Relaxed crystal structures

SrPtO3 (Cmcm), relaxed in HSE06:
{"group": "Cmcm", "cell": {"a": 3.179, "b": 10.333, "c": 7.506}, "sites": [["Sr", "4c", 0, 0.2496, 0.25], ["Pt", "4a", 0, 0, 0], ["O", "4c", 0, 0.9282, 0.25], ["O", "8f", 0, 0.3802, 0.5437]]}
